Relaxed structures: BiF2Cl

Films of BiF2Cl with (001) faces were cut to different thicknesses. Each has the bulk's composition, and bare surfaces. Indices refer to the conventional cell of the ordered crystal (Cmcm). The in-plane lattice was held at the bulk's, and all atoms relaxed.

BiF2Cl (Cmcm), relaxed in HSE06 (VASP):
{"group": "Cmcm", "cell": {"a": 3.837, "b": 10.274, "c": 7.168}, "sites": [["Bi", "4c", 0, 0.2478, 0.75], ["Cl", "4c", 0, 0.4463, 0.25], ["F", "8f", 0, 0.1782, 0.0657]]}

BiF2Cl (Cmcm), relaxed in PBEsol (GPAW):
{"group": "Cmcm", "cell": {"a": 3.85, "b": 9.901, "c": 7.13}, "sites": [["Bi", "4c", 0, 0.2549, 0.75], ["Cl", "4c", 0, 0.4523, 0.25], ["F", "8f", 0, 0.1759, 0.0662]]}

BiF2Cl (Cmcm), relaxed in r2SCAN (VASP):
{"group": "Cmcm", "cell": {"a": 3.88, "b": 9.939, "c": 7.156}, "sites": [["Bi", "4c", 0, 0.2561, 0.75], ["Cl", "4c", 0, 0.4535, 0.25], ["F", "8f", 0, 0.1778, 0.0667]]}

The (001) surface of BiF2Cl (Cmcm), 3.6 Å film, relaxed in HSE06 (VASP):
4
Lattice="3.8365 0 0 -1.9183 5.1372 0 0 0 15.6394" pbc="T T F"
F 0 1.943 6.519
Bi 1.918 2.107 7.82
Cl 0 4.776 7.82
F 0 1.943 9.12

The (001) surface of BiF2Cl (Cmcm), 3.6 Å film, relaxed in PBEsol (GPAW):
4
Lattice="3.8494 0 0 -1.9247 4.9516 0 0 0 15.6394" pbc="T T F"
F 0 1.865 6.517
Bi 1.925 2.098 7.82
Cl 0 4.552 7.82
F 0 1.865 9.122

The (001) surface of BiF2Cl (Cmcm), 3.6 Å film, relaxed in r2SCAN (VASP):
4
Lattice="3.8796 0 0 -1.9398 4.9694 0 0 0 15.6394" pbc="T T F"
F 0 1.868 6.525
Bi 1.94 2.097 7.82
Cl 0 4.583 7.82
F 0 1.868 9.115

The (001) surface of BiF2Cl (Cmcm), 7.2 Å film, relaxed in HSE06 (VASP):
8
Lattice="3.8365 0 0 -1.9183 5.1372 0 0 0 19.2255" pbc="T T F"
F 0 2.121 6.519
Cl 0 4.914 7.647
Bi 1.918 2.289 7.784
F 0 1.902 9.128
F 1.918 3.235 10.097
Bi 0 2.848 11.442
Cl 1.918 0.223 11.578
F 1.918 3.016 12.707

The (001) surface of BiF2Cl (Cmcm), 7.2 Å film, relaxed in PBEsol (GPAW):
8
Lattice="3.8494 0 0 -1.9247 4.9516 0 0 0 19.2255" pbc="T T F"
F 0 1.984 6.564
Cl 0 4.647 7.72
Bi 1.925 2.289 7.817
F 0 1.791 9.171
F 1.925 3.161 10.054
Bi 0 2.663 11.409
Cl 1.925 0.304 11.505
F 1.925 2.968 12.661

The (001) surface of BiF2Cl (Cmcm), 7.2 Å film, relaxed in r2SCAN (VASP):
8
Lattice="3.8796 0 0 -1.9398 4.9694 0 0 0 19.2255" pbc="T T F"
F 0 1.993 6.562
Cl 0 4.685 7.737
Bi 1.94 2.281 7.808
F 0 1.822 9.161
F 1.94 3.147 10.065
Bi 0 2.689 11.417
Cl 1.94 0.284 11.488
F 1.94 2.977 12.663

The (001) surface of BiF2Cl (Cmcm), 10.8 Å film, relaxed in HSE06 (VASP):
12
Lattice="3.8365 0 0 -1.9183 5.1372 0 0 0 22.8116" pbc="T T F"
F 0 2.091 6.516
Cl 0 4.873 7.577
Bi 1.918 2.248 7.773
F 0 1.792 9.114
F 1.918 3.172 10.083
Cl 1.918 0.431 11.406
Bi 0 2.535 11.406
F 1.918 3.172 12.729
F 0 1.792 13.697
Bi 1.918 2.248 15.038
Cl 0 4.873 15.234
F 0 2.091 16.296

The (001) surface of BiF2Cl (Cmcm), 10.8 Å film, relaxed in PBEsol (GPAW):
12
Lattice="3.8494 0 0 -1.9247 4.9516 0 0 0 22.8116" pbc="T T F"
F 0 1.945 6.567
Cl 0 4.603 7.695
Bi 1.925 2.247 7.821
F 0 1.715 9.157
F 1.925 3.128 10.078
Cl 1.925 0.406 11.406
Bi 0 2.503 11.406
F 1.925 3.128 12.733
F 0 1.715 13.654
Bi 1.925 2.247 14.99
Cl 0 4.603 15.116
F 0 1.945 16.245

The (001) surface of BiF2Cl (Cmcm), 10.8 Å film, relaxed in r2SCAN (VASP):
12
Lattice="3.8796 0 0 -1.9398 4.9694 0 0 0 22.8116" pbc="T T F"
F 0 1.951 6.554
Cl 0 4.638 7.699
Bi 1.94 2.233 7.803
F 0 1.749 9.14
F 1.94 3.117 10.082
Cl 1.94 0.379 11.406
Bi 0 2.54 11.406
F 1.94 3.117 12.73
F 0 1.749 13.671
Bi 1.94 2.233 15.009
Cl 0 4.638 15.112
F 0 1.951 16.257

The (001) surface of BiF2Cl (Cmcm), 14.3 Å film, relaxed in HSE06 (VASP):
16
Lattice="3.8365 0 0 -1.9183 5.1372 0 0 0 26.3977" pbc="T T F"
F 0 2.167 6.519
Cl 0 4.948 7.571
Bi 1.918 2.324 7.775
F 0 1.854 9.115
F 1.918 3.244 10.082
Cl 1.918 0.529 11.386
Bi 0 2.572 11.404
F 1.918 3.298 12.729
F 0 1.839 13.669
Bi 1.918 2.566 14.994
Cl 0 4.608 15.012
F 0 1.893 16.316
F 1.918 3.283 17.283
Bi 0 2.813 18.622
Cl 1.918 0.19 18.827
F 1.918 2.97 19.879

The (001) surface of BiF2Cl (Cmcm), 14.3 Å film, relaxed in PBEsol (GPAW):
16
Lattice="3.8494 0 0 -1.9247 4.9516 0 0 0 26.3977" pbc="T T F"
F 0 2.005 6.572
Cl 0 4.661 7.701
Bi 1.925 2.306 7.827
F 0 1.769 9.164
F 1.925 3.179 10.082
Cl 1.925 0.464 11.403
Bi 0 2.541 11.412
F 1.925 3.206 12.721
F 0 1.745 13.676
Bi 1.925 2.411 14.985
Cl 0 4.488 14.995
F 0 1.772 16.315
F 1.925 3.183 17.234
Bi 0 2.645 18.571
Cl 1.925 0.29 18.697
F 1.925 2.947 19.826

The (001) surface of BiF2Cl (Cmcm), 14.3 Å film, relaxed in r2SCAN (VASP):
16
Lattice="3.8796 0 0 -1.9398 4.9694 0 0 0 26.3977" pbc="T T F"
F 0 2.011 6.555
Cl 0 4.698 7.694
Bi 1.94 2.294 7.802
F 0 1.804 9.141
F 1.94 3.173 10.078
Cl 1.94 0.445 11.391
Bi 0 2.576 11.404
F 1.94 3.195 12.714
F 0 1.774 13.684
Bi 1.94 2.393 14.993
Cl 0 4.525 15.007
F 0 1.797 16.32
F 1.94 3.165 17.257
Bi 0 2.675 18.595
Cl 1.94 0.271 18.704
F 1.94 2.958 19.842
